Relaxed structures from a DFT study of gaseous TiCpCl3; name: trichloro(cyclopentadienyl)titanium

They can include metastable forms and fragments. An ion may have rearranged or come apart. Learned potentials proposed many of the starting structures.

The neutral form of TiCpCl3 (5 C, 3 Cl, 5 H and 1 Ti atoms, singlet), relaxed in ωB97X-D3(BJ):
14
pbc="F F F"
Ti -0.6 -1.046 -0.053
C 0.197 0.74 1.224
C -0.649 1.26 0.216
C -0.048 0.992 -1.043
C 1.155 0.291 -0.812
C 1.301 0.12 0.59
H -0.001 0.753 2.294
H -1.616 1.738 0.373
H -0.476 1.231 -2.016
H 1.822 -0.106 -1.575
H 2.098 -0.433 1.086
Cl -1.342 -1.808 1.882
Cl -2.414 -0.992 -1.312
Cl 0.573 -2.738 -0.853

The cation of TiCpCl3 (5 C, 3 Cl, 5 H and 1 Ti atoms, charge +1, doublet), relaxed in ωB97X-D3(BJ):
14
pbc="F F F"
Ti 0.005 1.15 0.698
C 0.071 -0.007 -1.435
C -1.115 -0.379 -0.813
C -0.767 -1.173 0.34
C 0.668 -1.168 0.482
C 1.193 -0.501 -0.62
H 0.17 0.559 -2.363
H -2.128 -0.16 -1.154
H -1.468 -1.727 0.968
H 1.231 -1.643 1.286
H 2.25 -0.357 -0.851
Cl -1.363 0.826 2.334
Cl -0.653 2.875 -0.397
Cl 1.907 1.704 1.526

The anion of TiCpCl3 (5 C, 3 Cl, 5 H and 1 Ti atoms, charge -1, doublet), relaxed in ωB97X-D3(BJ):
14
pbc="F F F"
Ti -0.091 1.045 0.612
C 0.384 -0.07 -1.395
C -0.958 -0.351 -1.035
C -0.931 -1.1 0.169
C 0.431 -1.319 0.523
C 1.239 -0.687 -0.437
H 0.709 0.556 -2.227
H -1.849 0.024 -1.538
H -1.797 -1.407 0.755
H 0.777 -1.807 1.434
H 2.323 -0.595 -0.404
Cl -0.348 0.696 2.911
Cl -1.726 2.661 0.235
Cl 1.838 2.353 0.398
